Relaxed structures from a DFT study of the reaction O-H* + Ru(EtCp)(dmpd) → O-Ru(dmpd)* + EtCpH (first ligand exchange; dmpd = 2,4-dimethylpentadienyl) on α-cristobalite SiO2(101) with 4.9 single silanols per nm²

They can include metastable forms and reference structures, such as a clean host or a free molecule. Learned potentials proposed many of the starting structures, and made any amorphous part.

A slab (C14H36O64RuSi32), relaxed in r2SCAN+rVV10 with the first 40 atoms held:
147
Lattice="12.8567 0 0 -2.0524 12.6918 0 0 0 27.5" pbc="T T F"
H 7.08 2.814 6
H 3.353 5.987 6
H -0.375 9.16 6
H 8.755 12.333 6
H 1.73 0.184 6.474
H 10.859 3.357 6.474
H 7.132 6.53 6.474
H 3.405 9.703 6.474
O 5.86 1.102 7.332
O 2.133 4.275 7.332
O 11.262 7.448 7.332
O 7.535 10.621 7.332
Si 6.589 2.542 7.355
Si 2.862 5.715 7.355
Si -0.866 8.888 7.355
Si 8.264 12.061 7.355
Si 2.254 0.295 7.843
O 9.267 0.518 7.773
Si 11.383 3.467 7.843
O 5.539 3.691 7.773
Si 7.656 6.64 7.843
O 1.812 6.864 7.773
Si 3.929 9.813 7.843
O 10.941 10.037 7.773
O 0 2.816 7.898
O 9.129 5.989 7.898
O 5.402 9.162 7.898
O 1.675 12.335 7.898
Si 5.232 0.017 8.345
O 2.383 1.84 8.29
Si 1.505 3.19 8.345
O 11.512 5.013 8.29
Si 10.634 6.363 8.345
O 7.785 8.186 8.29
Si 6.907 9.536 8.345
O 4.058 11.358 8.29
O 7.806 2.577 8.414
O 4.078 5.75 8.414
O 0.351 8.923 8.414
O 9.481 12.096 8.414
Si 10.776 11.239 8.847
Si 9.107 1.72 8.852
O 10.408 2.677 8.862
Si 5.377 4.891 8.856
O 6.68 5.846 8.864
Si 1.65 8.068 8.856
O 2.955 9.018 8.864
O -0.774 12.188 8.865
O 5.268 0.631 9.835
O 1.536 3.819 9.829
O 10.665 7 9.825
O 6.922 10.169 9.828
O 10.524 10.668 10.334
O 8.929 1.154 10.353
O 5.18 4.325 10.358
O 1.454 7.524 10.368
O 0.108 2.116 11.234
O 9.192 5.317 11.206
O 5.464 8.493 11.227
O 1.755 11.656 11.25
Si 4.611 0.371 11.283
Si 0.875 3.543 11.27
Si 9.98 6.731 11.254
Si 6.251 9.912 11.268
O 3.593 1.589 11.597
O -0.16 4.738 11.605
O 8.956 7.929 11.593
O 5.238 11.116 11.62
Si 9.398 1.362 11.89
Si 5.645 4.518 11.9
Si 1.902 7.714 11.913
Si 11.031 10.834 11.859
O -0.355 10.193 12.001
O 10.871 0.755 12.14
O 7.125 3.924 12.137
O 3.379 7.115 12.161
O 9.51 2.928 12.278
O 5.742 6.083 12.294
O -1.685 12.387 12.288
O 5.76 0.382 12.418
Si 12.424 1.094 12.38
O 2.029 3.563 12.403
Si 8.671 4.301 12.364
O 11.133 6.726 12.391
Si 4.933 7.475 12.378
O 1.989 9.262 12.371
O 7.41 9.906 12.396
Si 1.152 10.652 12.374
Si -0.399 5.867 12.739
Si 8.729 9.045 12.747
O 8.342 0.586 12.824
Si 3.353 2.693 12.756
O 4.607 3.714 12.845
O 0.859 6.879 12.833
O 9.994 10.047 12.819
Si 5.05 12.239 12.782
O -0.194 1.793 13.837
O 8.895 5.026 13.812
O 5.147 8.187 13.831
O 1.279 11.469 13.765
H 3.311 1.015 14.224
H 0.711 1.743 14.175
O 3.023 1.937 14.16
H 9.793 4.964 14.168
O -0.727 5.145 14.166
H 8.695 7.385 14.244
H 6.051 8.201 14.173
O 8.41 8.303 14.162
O 4.92 11.543 14.235
H -0.401 4.245 14.286
H 4.814 10.586 14.266
H -0.648 8.715 14.545
H 1.049 11.022 14.616
H 2.741 9.12 14.759
H -1.185 10.421 14.805
H 3.607 6.402 15.202
C -0.8 9.52 15.262
H 1.14 6.811 15.361
H -0.751 12.001 15.629
H 2.737 4.936 15.67
C 2.593 9.211 15.824
C 3.005 5.945 15.989
H 11.696 7.008 16.099
H 3.286 11.289 16.242
C 1.753 6.783 16.265
C -1.268 9.106 16.544
C -0.137 11.909 16.516
H 10.11 7.574 16.619
C 2.892 10.355 16.615
H 2.546 0.087 16.689
C 2.086 8.179 16.682
C 11.187 7.68 16.791
Ru 0.724 9.922 16.754
H 3.63 5.865 16.881
H 1.147 6.309 17.041
C -1.258 10.002 17.656
C -0.646 11.292 17.699
H 11.398 7.359 17.813
C 2.079 8.711 18.01
C 2.574 10.05 17.97
H -1.529 9.571 18.616
H 2.696 10.712 18.814
H 1.767 8.176 18.895
C -0.432 11.925 19.047
H 0.465 12.545 19.039
H -1.277 12.577 19.29
H -0.338 11.182 19.84

A slab (C14H36O64RuSi32), relaxed in r2SCAN+rVV10 with the first 40 atoms held:
147
Lattice="12.8567 0 0 -2.0524 12.6918 0 0 0 27.5" pbc="T T F"
H 7.08 2.814 6
H 3.353 5.987 6
H -0.375 9.16 6
H 8.755 12.333 6
H 1.73 0.184 6.474
H 10.859 3.357 6.474
H 7.132 6.53 6.474
H 3.405 9.703 6.474
O 5.86 1.102 7.332
O 2.133 4.275 7.332
O 11.262 7.448 7.332
O 7.535 10.621 7.332
Si 6.589 2.542 7.355
Si 2.862 5.715 7.355
Si -0.866 8.888 7.355
Si 8.264 12.061 7.355
Si 2.254 0.295 7.843
O 9.267 0.518 7.773
Si 11.383 3.467 7.843
O 5.539 3.691 7.773
Si 7.656 6.64 7.843
O 1.812 6.864 7.773
Si 3.929 9.813 7.843
O 10.941 10.037 7.773
O 0 2.816 7.898
O 9.129 5.989 7.898
O 5.402 9.162 7.898
O 1.675 12.335 7.898
Si 5.232 0.017 8.345
O 2.383 1.84 8.29
Si 1.505 3.19 8.345
O 11.512 5.013 8.29
Si 10.634 6.363 8.345
O 7.785 8.186 8.29
Si 6.907 9.536 8.345
O 4.058 11.358 8.29
O 7.806 2.577 8.414
O 4.078 5.75 8.414
O 0.351 8.923 8.414
O 9.481 12.096 8.414
Si 10.775 11.239 8.844
Si 9.106 1.72 8.851
O 10.407 2.676 8.863
Si 5.378 4.89 8.855
O 6.68 5.847 8.864
Si 1.651 8.067 8.859
O 2.955 9.02 8.863
O -0.773 12.188 8.866
O 5.268 0.626 9.837
O 1.535 3.828 9.826
O 10.662 6.998 9.827
O 6.923 10.182 9.822
O 8.922 1.147 10.349
O 10.52 10.663 10.328
O 5.187 4.31 10.352
O 1.467 7.53 10.375
O 0.092 2.136 11.22
O 9.191 5.336 11.231
O 5.478 8.5 11.218
Si 4.614 0.375 11.288
Si 0.871 3.556 11.266
Si 9.989 6.745 11.265
Si 6.253 9.926 11.262
O 1.766 11.656 11.275
O 3.593 1.591 11.594
O -0.158 4.752 11.612
O 8.979 7.954 11.607
O 5.233 11.122 11.621
Si 11.035 10.853 11.845
Si 9.397 1.359 11.883
Si 5.652 4.512 11.892
Si 1.918 7.717 11.923
O -0.358 10.201 11.997
O 10.87 0.746 12.126
O 7.131 3.917 12.143
O 3.4 7.131 12.171
O 9.518 2.926 12.259
O 5.755 6.079 12.264
O -1.671 12.41 12.251
O 5.763 0.395 12.423
Si 12.419 1.106 12.362
O 2.027 3.563 12.398
Si 8.677 4.297 12.373
O 11.148 6.744 12.397
Si 4.959 7.477 12.37
O 1.986 9.264 12.385
O 7.416 9.933 12.385
Si 1.148 10.65 12.387
Si 8.736 9.079 12.748
O 8.345 0.586 12.827
Si 3.352 2.697 12.751
O 4.607 3.718 12.84
Si -0.388 5.88 12.752
O 0.883 6.873 12.841
O 9.999 10.086 12.826
Si 5.05 12.244 12.786
O -0.204 1.8 13.82
O 8.909 4.988 13.834
O 5.219 8.171 13.822
O 1.252 11.454 13.789
H 6.141 8.198 14.118
H 3.305 1.015 14.214
H 0.698 1.734 14.166
O 3.026 1.94 14.157
H 9.814 4.938 14.17
O -0.722 5.159 14.177
O 8.39 8.359 14.169
O 4.91 11.545 14.238
H -0.39 4.262 14.296
H 8.768 7.487 14.323
H 4.794 10.589 14.26
H -1.068 9.69 14.454
H 0.886 11.069 14.621
H -1.374 11.483 14.849
H -0.026 8.273 14.867
H 2.833 9.207 14.943
C -0.623 9.101 15.241
H 3.242 6.793 15.254
H 1.618 7.167 15.833
C -1.079 11.776 15.847
H 1.267 0.131 15.916
C 2.681 7.34 16.012
C 3.018 8.823 15.95
H 4.093 8.949 16.124
H 2.634 11.715 16.091
C -1.362 8.829 16.431
H 10.579 6.902 16.596
H -0.528 6.87 16.716
C 2.294 9.68 16.938
Ru 0.145 10.316 16.878
C 2.194 11.104 16.866
H 2.935 6.914 16.984
C 11.443 7.438 17.003
C -1.778 11.279 16.989
C 10.881 9.879 17.178
H 9.651 12.599 17.878
C 1.505 11.565 18.037
H 0.521 0.372 18.15
H 11.357 7.44 18.09
C 1.659 9.265 18.145
H 10.428 9.587 18.122
C 10.651 12.209 18.09
H 1.298 12.595 18.286
H 1.556 8.244 18.482
C 1.174 10.423 18.824
H 10.625 11.715 19.062
H 0.658 10.431 19.772

A slab (C14H36O64RuSi32), relaxed in r2SCAN+rVV10 with the first 40 atoms held:
147
Lattice="12.8567 0 0 -2.0524 12.6918 0 0 0 27.5" pbc="T T F"
H 7.08 2.814 6
H 3.353 5.987 6
H -0.375 9.16 6
H 8.755 12.333 6
H 1.73 0.184 6.474
H 10.859 3.357 6.474
H 7.132 6.53 6.474
H 3.405 9.703 6.474
O 5.86 1.102 7.332
O 2.133 4.275 7.332
O 11.262 7.448 7.332
O 7.535 10.621 7.332
Si 6.589 2.542 7.355
Si 2.862 5.715 7.355
Si -0.866 8.888 7.355
Si 8.264 12.061 7.355
Si 2.254 0.295 7.843
O 9.267 0.518 7.773
Si 11.383 3.467 7.843
O 5.539 3.691 7.773
Si 7.656 6.64 7.843
O 1.812 6.864 7.773
Si 3.929 9.813 7.843
O 10.941 10.037 7.773
O 0 2.816 7.898
O 9.129 5.989 7.898
O 5.402 9.162 7.898
O 1.675 12.335 7.898
Si 5.232 0.017 8.345
O 2.383 1.84 8.29
Si 1.505 3.19 8.345
O 11.512 5.013 8.29
Si 10.634 6.363 8.345
O 7.785 8.186 8.29
Si 6.907 9.536 8.345
O 4.058 11.358 8.29
O 7.806 2.577 8.414
O 4.078 5.75 8.414
O 0.351 8.923 8.414
O 9.481 12.096 8.414
Si 9.105 1.72 8.852
O 10.409 2.674 8.863
Si 5.378 4.892 8.854
O 6.68 5.848 8.863
Si 1.648 8.065 8.852
O 2.954 9.017 8.866
Si 10.778 11.239 8.85
O -0.772 12.189 8.866
O 5.269 0.641 9.829
O 1.544 3.826 9.826
O 10.674 7.009 9.82
O 6.91 10.158 9.837
O 1.425 7.499 10.347
O 10.554 10.675 10.349
O 8.914 1.16 10.355
O 5.195 4.316 10.351
O 0.14 2.1 11.213
O 9.225 5.319 11.206
Si 4.629 0.375 11.281
Si 0.89 3.536 11.267
Si 10.011 6.734 11.257
O 5.5 8.512 11.321
Si 6.283 9.93 11.306
O 1.83 11.628 11.27
O 3.586 1.566 11.604
O -0.168 4.705 11.615
O 8.988 7.932 11.607
O 5.284 11.144 11.669
Si 9.422 1.364 11.88
Si 5.676 4.513 11.887
Si 1.925 7.649 11.879
Si 11.075 10.844 11.87
O 3.403 7.034 12.043
O -0.306 10.214 12.021
O 10.893 0.739 12.082
O 7.157 3.912 12.117
O 9.547 2.928 12.272
O 5.781 6.074 12.283
O 2.018 9.196 12.341
O -1.656 12.396 12.304
O 5.789 0.426 12.402
Si 12.436 1.095 12.359
O 2.046 3.556 12.399
Si 8.7 4.298 12.358
O 11.175 6.735 12.382
Si 4.922 7.439 12.394
O 7.475 9.932 12.403
Si 1.225 10.605 12.373
Si 3.373 2.696 12.749
Si -0.383 5.841 12.75
O 4.637 3.701 12.825
O 0.909 6.81 12.818
Si 8.781 9.051 12.759
O 10.063 10.039 12.846
Si 5.072 12.289 12.805
O 8.394 0.592 12.852
O -0.237 1.818 13.812
O 8.911 5.024 13.807
O 1.425 11.359 13.796
O 4.966 8.054 13.894
H -0.44 8.854 14.013
H 0.618 1.686 14.24
O 3.07 1.958 14.17
H 9.814 4.991 14.155
O -0.745 5.127 14.168
H 8.622 7.359 14.204
O 8.509 8.318 14.187
H 5.809 8.371 14.233
H 3.456 1.078 14.265
H -0.43 4.223 14.288
O 4.9 11.656 14.284
H 4.042 11.262 14.469
H 0.98 11.011 14.606
H -1.875 11.691 14.973
C -0.317 8.629 15.059
H 1.899 8.492 15.313
H -0.43 12.661 15.482
C 0.911 8.426 15.747
C -1.126 11.872 15.739
H 10.423 8.522 15.773
C 11.478 8.447 15.997
H 1.253 12.529 16.234
H 9.344 10.949 16.511
Ru -0.158 10.155 16.641
H 2.459 11.32 16.832
C 1.42 11.642 16.833
C 0.612 8.118 17.107
C -1.588 11.705 17.08
C -0.812 8.119 17.268
C 9.811 11.459 17.355
H 9.29 12.412 17.484
H 1.34 7.902 17.874
C 0.746 11.487 18.082
C -0.673 11.622 18.174
H 9.656 10.861 18.254
H 11.154 6.609 18.437
H 10.249 8.104 18.386
C 11.261 7.701 18.472
H 2.359 10.447 19.037
H -1.111 11.4 19.143
C 1.508 11.072 19.311
C -0.987 8.1 19.809
H 1.906 11.958 19.815
H 0.029 7.716 19.918
H -0.944 9.185 19.9
H 0.888 10.526 20.022
H 11.277 7.709 20.637

A slab (C14H36O64RuSi32), relaxed in r2SCAN+rVV10 with the first 40 atoms held:
147
Lattice="12.8567 0 0 -2.0524 12.6918 0 0 0 27.5" pbc="T T F"
H 7.08 2.814 6
H 3.353 5.987 6
H -0.375 9.16 6
H 8.755 12.333 6
H 1.73 0.184 6.474
H 10.859 3.357 6.474
H 7.132 6.53 6.474
H 3.405 9.703 6.474
O 5.86 1.102 7.332
O 2.133 4.275 7.332
O 11.262 7.448 7.332
O 7.535 10.621 7.332
Si 6.589 2.542 7.355
Si 2.862 5.715 7.355
Si -0.866 8.888 7.355
Si 8.264 12.061 7.355
Si 2.254 0.294 7.843
O 9.266 0.518 7.774
Si 11.383 3.467 7.843
O 5.539 3.691 7.774
Si 7.656 6.64 7.843
O 1.812 6.864 7.774
Si 3.929 9.813 7.843
O 10.942 10.037 7.774
O 0 2.816 7.898
O 9.129 5.989 7.898
O 5.402 9.162 7.898
O 1.675 12.335 7.898
Si 5.232 0.017 8.345
O 2.383 1.84 8.29
Si 1.505 3.19 8.345
O 11.512 5.013 8.29
Si 10.634 6.363 8.345
O 7.785 8.186 8.29
Si 6.907 9.536 8.345
O 4.058 11.358 8.29
O 7.806 2.577 8.414
O 4.078 5.75 8.414
O 0.351 8.923 8.414
O 9.48 12.096 8.414
Si 10.775 11.239 8.847
Si 9.107 1.72 8.853
O 10.408 2.676 8.863
Si 5.377 4.891 8.856
O 6.68 5.846 8.864
Si 1.65 8.068 8.856
O 2.955 9.018 8.864
O -0.774 12.188 8.866
O 5.27 0.632 9.835
O 1.535 3.819 9.83
O 10.665 7 9.825
O 6.923 10.17 9.828
O 10.523 10.668 10.334
O 8.929 1.155 10.354
O 5.18 4.326 10.359
O 1.455 7.525 10.368
O 0.108 2.116 11.237
O 9.192 5.316 11.205
O 5.464 8.492 11.227
O 1.755 11.657 11.246
Si 4.611 0.372 11.282
Si 0.875 3.543 11.271
Si 9.979 6.731 11.253
Si 6.251 9.912 11.268
O 3.593 1.589 11.596
O -0.16 4.738 11.607
O 8.954 7.927 11.592
O 5.238 11.115 11.62
Si 9.397 1.362 11.891
Si 5.644 4.519 11.901
Si 1.902 7.716 11.914
Si 11.031 10.833 11.858
O -0.355 10.193 12.001
O 10.87 0.755 12.143
O 7.124 3.925 12.138
O 3.378 7.117 12.164
O 9.509 2.928 12.28
O 5.741 6.083 12.296
O -1.686 12.386 12.288
O 5.759 0.381 12.418
Si 12.424 1.094 12.383
O 2.029 3.563 12.404
Si 8.671 4.301 12.364
O 11.131 6.726 12.391
Si 4.932 7.476 12.379
O 1.989 9.264 12.371
O 7.409 9.906 12.396
Si 1.151 10.654 12.372
Si -0.4 5.868 12.74
Si 8.728 9.043 12.747
O 8.341 0.586 12.825
Si 3.352 2.693 12.755
O 4.606 3.713 12.846
O 0.857 6.881 12.832
O 9.995 10.044 12.818
Si 5.05 12.239 12.782
O -0.192 1.79 13.84
O 8.895 5.028 13.812
O 5.148 8.19 13.831
O 1.279 11.475 13.761
H 3.306 1.009 14.218
H 0.715 1.742 14.175
O 3.022 1.933 14.158
H 9.792 4.967 14.167
O -0.727 5.151 14.169
H 8.688 7.38 14.239
H 6.053 8.204 14.171
O 8.41 8.301 14.162
O 4.919 11.542 14.235
H -0.397 4.253 14.293
H 4.819 10.585 14.266
H -0.645 8.742 14.541
H 1.052 11.029 14.614
H 2.743 9.15 14.756
H -1.183 10.448 14.806
H 3.611 6.423 15.196
C -0.798 9.545 15.26
H 1.148 6.839 15.35
H -0.749 12.026 15.629
H 2.739 4.959 15.669
C 2.594 9.238 15.822
C 3.008 5.97 15.984
H 11.708 7.031 16.093
H 3.287 11.316 16.245
C 1.757 6.808 16.256
C -1.265 9.128 16.541
C -0.136 11.931 16.517
H 10.118 7.591 16.606
C 2.895 10.381 16.616
H 2.547 0.108 16.694
C 2.089 8.203 16.677
C 11.193 7.7 16.784
Ru 0.727 9.945 16.754
H 3.632 5.893 16.877
H 1.146 6.333 17.029
C -1.257 10.023 17.654
C -0.647 11.313 17.699
H 11.401 7.378 17.806
C 2.083 8.732 18.007
C 2.578 10.071 17.97
H -1.529 9.59 18.613
H 2.698 10.732 18.815
H 1.769 8.195 18.891
C -0.437 11.946 19.047
H 0.462 12.563 19.043
H -1.28 12.601 19.286
H -0.348 11.203 19.842

A slab (H16O64Si32), relaxed in r2SCAN+rVV10 with the first 40 atoms held:
112
Lattice="12.8567 0 0 -2.0524 12.6918 0 0 0 27.5" pbc="T T F"
H 7.08 2.814 6
H 3.353 5.987 6
H -0.375 9.16 6
H 8.755 12.333 6
H 1.73 0.184 6.474
H 10.859 3.357 6.474
H 7.132 6.53 6.474
H 3.405 9.703 6.474
O 5.86 1.102 7.332
O 2.133 4.275 7.332
O 11.262 7.448 7.332
O 7.535 10.621 7.332
Si 6.589 2.542 7.355
Si 2.862 5.715 7.355
Si -0.866 8.888 7.355
Si 8.264 12.061 7.355
Si 2.254 0.294 7.843
O 9.266 0.518 7.774
Si 11.383 3.467 7.843
O 5.539 3.691 7.774
Si 7.656 6.64 7.843
O 1.812 6.864 7.774
Si 3.929 9.813 7.843
O 10.942 10.037 7.774
O 0 2.816 7.898
O 9.129 5.989 7.898
O 5.402 9.162 7.898
O 1.675 12.335 7.898
Si 5.232 0.017 8.345
O 2.383 1.84 8.29
Si 1.505 3.19 8.345
O 11.512 5.013 8.29
Si 10.634 6.363 8.345
O 7.785 8.186 8.29
Si 6.907 9.536 8.345
O 4.058 11.358 8.29
O 7.806 2.577 8.414
O 4.078 5.75 8.414
O 0.351 8.923 8.414
O 9.48 12.096 8.414
Si 10.78 11.239 8.849
Si 9.107 1.72 8.851
O 10.408 2.675 8.864
Si 5.376 4.892 8.856
O 6.679 5.846 8.864
Si 1.647 8.066 8.852
O 2.954 9.016 8.865
O -0.773 12.193 8.863
O 5.271 0.64 9.833
O 1.541 3.84 9.818
O 10.637 7.002 9.827
O 6.934 10.155 9.834
O 8.929 1.138 10.349
O 1.417 7.508 10.35
O 10.585 10.668 10.345
O 5.174 4.325 10.356
O 0.098 2.156 11.211
O 1.789 11.629 11.231
Si 4.612 0.361 11.274
Si 0.877 3.576 11.258
O 9.204 5.354 11.277
Si 9.994 6.769 11.287
O 5.484 8.497 11.282
Si 6.29 9.902 11.287
O 3.585 1.556 11.623
O -0.146 4.77 11.607
O 8.989 7.98 11.645
O 5.267 11.115 11.616
Si 9.428 1.364 11.873
Si 5.662 4.499 11.893
Si 1.933 7.663 11.876
Si 11.089 10.877 11.869
O 3.404 7.025 12.019
O 10.896 0.746 12.12
O 7.138 3.884 12.092
O -0.302 10.234 12.074
O 9.532 2.927 12.244
O -1.62 12.443 12.243
O 5.766 6.055 12.317
O 2.075 9.22 12.311
O 5.765 0.357 12.414
Si 12.445 1.122 12.356
O 2.043 3.574 12.378
Si 8.671 4.29 12.383
O 11.18 6.773 12.384
Si 4.927 7.43 12.375
O 7.441 9.924 12.417
Si 1.236 10.6 12.361
Si 5.079 12.252 12.748
O 8.38 0.578 12.832
Si 3.35 2.698 12.75
O 4.629 3.682 12.836
Si -0.377 5.892 12.757
O 0.906 6.875 12.843
Si 8.794 9.108 12.8
O 10.041 10.133 12.838
O -0.193 1.815 13.816
O 1.403 11.316 13.821
O 8.801 4.918 13.871
O 5.12 8.033 13.871
H 4.925 8.962 14.025
H 0.712 1.785 14.158
O 2.984 1.982 14.168
H 9.689 5.092 14.206
O -0.72 5.17 14.171
O 4.866 11.499 14.187
H 3.311 1.085 14.299
H -0.422 4.262 14.292
O 8.683 8.471 14.278
H 2.234 11.159 14.28
H 8.004 7.808 14.431
H 5.494 11.699 14.884

A slab (C7H26O64RuSi32), relaxed in r2SCAN+rVV10 with the first 40 atoms held:
130
Lattice="12.8567 0 0 -2.0524 12.6918 0 0 0 27.5" pbc="T T F"
H 7.08 2.814 6
H 3.353 5.987 6
H -0.375 9.16 6
H 8.755 12.333 6
H 1.73 0.184 6.474
H 10.859 3.357 6.474
H 7.132 6.53 6.474
H 3.405 9.703 6.474
O 5.86 1.102 7.332
O 2.133 4.275 7.332
O 11.262 7.448 7.332
O 7.535 10.621 7.332
Si 6.589 2.542 7.355
Si 2.862 5.715 7.355
Si -0.866 8.888 7.355
Si 8.264 12.061 7.355
Si 2.254 0.295 7.843
O 9.267 0.518 7.773
Si 11.383 3.467 7.843
O 5.539 3.691 7.773
Si 7.656 6.64 7.843
O 1.812 6.864 7.773
Si 3.929 9.813 7.843
O 10.941 10.037 7.773
O 0 2.816 7.898
O 9.129 5.989 7.898
O 5.402 9.162 7.898
O 1.675 12.335 7.898
Si 5.232 0.017 8.345
O 2.383 1.84 8.29
Si 1.505 3.19 8.345
O 11.512 5.013 8.29
Si 10.634 6.363 8.345
O 7.785 8.186 8.29
Si 6.907 9.536 8.345
O 4.058 11.358 8.29
O 7.806 2.577 8.414
O 4.078 5.75 8.414
O 0.351 8.923 8.414
O 9.481 12.096 8.414
Si 9.106 1.718 8.855
O 10.406 2.675 8.865
Si 5.378 4.894 8.857
O 6.681 5.847 8.863
Si 1.649 8.065 8.854
O 2.955 9.017 8.862
Si 10.781 11.236 8.856
O -0.777 12.197 8.862
O 5.227 0.67 9.819
O 1.516 3.836 9.82
O 10.645 6.999 9.827
O 6.949 10.182 9.818
O 1.448 7.492 10.349
O 8.921 1.148 10.362
O 5.193 4.35 10.37
O 10.598 10.657 10.352
O 0.044 2.191 11.247
O 5.465 8.519 11.208
Si 6.256 9.932 11.242
Si 4.542 0.437 11.26
Si 0.831 3.608 11.257
O 9.18 5.35 11.256
Si 9.967 6.769 11.266
O 1.712 11.718 11.254
O 5.226 11.143 11.539
O 3.556 1.667 11.607
O -0.186 4.822 11.576
O 8.949 7.98 11.592
Si 9.378 1.358 11.903
Si 5.637 4.565 11.915
Si 1.907 7.734 11.886
Si 11.078 10.873 11.889
O 3.381 7.114 12.131
O 10.851 0.773 12.184
O 7.107 3.961 12.189
O -0.317 10.268 12.155
O -1.688 12.447 12.243
O 9.459 2.922 12.289
O 5.751 6.131 12.309
O 2.039 9.29 12.253
O 5.746 0.476 12.355
Si 12.409 1.138 12.388
O 1.988 3.646 12.385
Si 8.66 4.32 12.402
O 11.12 6.794 12.4
Si 4.918 7.512 12.364
O 7.396 9.964 12.388
Si 1.232 10.692 12.446
Si -0.406 5.934 12.736
Si 8.729 9.107 12.738
Si 4.988 12.266 12.67
O 8.322 0.543 12.839
Si 3.305 2.782 12.759
O 0.859 6.934 12.832
O 9.997 10.102 12.827
O 4.58 3.778 12.852
O 5.125 8.277 13.8
O -0.185 1.81 13.85
O 8.915 5.001 13.862
O 1.518 11.354 13.851
H 0.738 1.789 14.148
O -0.75 5.193 14.148
H 4.73 10.502 14.053
O 4.612 11.466 14.068
O 2.917 2.092 14.173
H 9.833 4.98 14.17
H 6.027 8.246 14.15
O 8.374 8.386 14.157
H -0.36 4.326 14.299
H 8.735 7.506 14.309
H 3.425 1.324 14.504
H 6.244 1.742 15.136
Ru 2.733 12.087 15.257
H 8.091 0.417 15.752
C 5.559 1.26 15.834
H 0.119 12.378 16.087
H 4.796 1.938 16.199
C 3.149 0.037 16.411
C 7.645 0.069 16.684
C 6.156 0.266 16.671
H 3.169 1.088 16.677
H 0.518 10.153 16.821
H 5.872 11.716 16.83
C 1.885 11.773 17.118
C 3.296 11.984 17.314
H 8.085 0.656 17.496
H 2.081 9.65 17.49
C 1.321 10.434 17.502
H 3.836 11.146 17.75
H 0.899 10.484 18.51

A slab (C7H26O64RuSi32), relaxed in r2SCAN+rVV10 with the first 40 atoms held:
130
Lattice="12.8567 0 0 -2.0524 12.6918 0 0 0 27.5" pbc="T T F"
H 7.08 2.814 6
H 3.353 5.987 6
H -0.375 9.16 6
H 8.755 12.333 6
H 1.73 0.184 6.474
H 10.859 3.357 6.474
H 7.132 6.53 6.474
H 3.405 9.703 6.474
O 5.86 1.102 7.332
O 2.133 4.275 7.332
O 11.262 7.448 7.332
O 7.535 10.621 7.332
Si 6.589 2.542 7.355
Si 2.862 5.715 7.355
Si -0.866 8.888 7.355
Si 8.264 12.061 7.355
Si 2.254 0.295 7.843
O 9.267 0.518 7.773
Si 11.383 3.467 7.843
O 5.539 3.691 7.773
Si 7.656 6.64 7.843
O 1.812 6.864 7.773
Si 3.929 9.813 7.843
O 10.941 10.037 7.773
O 0 2.816 7.898
O 9.129 5.989 7.898
O 5.402 9.162 7.898
O 1.675 12.335 7.898
Si 5.232 0.017 8.345
O 2.383 1.84 8.29
Si 1.505 3.19 8.345
O 11.512 5.013 8.29
Si 10.634 6.363 8.345
O 7.785 8.186 8.29
Si 6.907 9.536 8.345
O 4.058 11.358 8.29
O 7.806 2.577 8.414
O 4.078 5.75 8.414
O 0.351 8.923 8.414
O 9.481 12.096 8.414
Si 9.105 1.719 8.854
O 10.406 2.675 8.864
Si 5.377 4.891 8.856
O 6.68 5.846 8.864
Si 1.651 8.068 8.858
O 2.958 9.017 8.861
Si 10.779 11.237 8.853
O -0.777 12.195 8.863
O 5.272 0.68 9.808
O 1.515 3.82 9.831
O 10.648 6.996 9.828
O 6.929 10.169 9.827
O 10.57 10.661 10.347
O 8.916 1.149 10.358
O 5.177 4.324 10.358
O 1.465 7.531 10.372
O 1.718 11.684 11.127
Si 4.542 0.408 11.217
O 9.162 5.349 11.242
O 0.009 2.197 11.255
Si 0.836 3.592 11.273
Si 9.959 6.761 11.261
O 5.466 8.506 11.251
Si 6.248 9.924 11.261
O 3.528 1.624 11.526
O -0.15 4.83 11.602
O 8.946 7.978 11.584
O 5.221 11.132 11.575
Si 9.359 1.362 11.902
Si 5.612 4.519 11.907
Si 1.901 7.779 11.916
Si 11.056 10.879 11.878
O -0.329 10.284 12.113
O 10.825 0.763 12.19
O 7.094 3.939 12.17
O 3.365 7.158 12.2
O -1.71 12.45 12.243
O 9.457 2.928 12.283
O 5.704 6.083 12.3
O 2.019 9.334 12.312
O 5.705 0.442 12.354
Si 12.38 1.137 12.391
O 1.986 3.575 12.411
Si 8.642 4.316 12.388
O 11.107 6.778 12.401
Si 4.923 7.489 12.402
O 7.399 9.963 12.399
Si 1.21 10.748 12.38
Si 3.305 2.686 12.73
Si -0.404 5.947 12.747
Si 8.729 9.098 12.737
Si 4.963 12.273 12.689
O 8.292 0.56 12.829
O 4.566 3.701 12.834
O 0.838 6.976 12.844
O 10 10.091 12.83
O 1.468 11.575 13.712
O 8.886 5.014 13.844
O -0.216 1.799 13.859
O 5.203 8.19 13.855
H 3.22 0.925 14.105
O 2.993 1.873 14.103
H 6.127 8.153 14.145
O 4.616 11.503 14.113
H 0.701 1.756 14.168
H 9.795 4.974 14.172
O -0.737 5.221 14.169
O 8.38 8.361 14.151
H 5.048 10.648 14.243
H -0.342 4.358 14.332
H 8.728 7.47 14.279
H -0.134 9.34 15.187
H 1.201 8.186 15.346
Ru 2.663 11.214 15.325
C 0.597 8.921 15.88
H 0.04 11.553 16.029
H 5.338 9.214 16.295
C 1.434 10.013 16.486
H 5.944 10.88 16.467
H 3.125 8.694 16.56
C 0.973 11.359 16.551
H 0.044 8.398 16.666
C 2.811 9.71 16.79
H 4.471 12.677 16.81
C 5.279 10.127 16.891
C 3.87 10.648 16.989
C 3.604 12.048 17.008
H 1.13 11.981 17.423
H 2.895 12.502 17.688
H 5.66 9.895 17.89
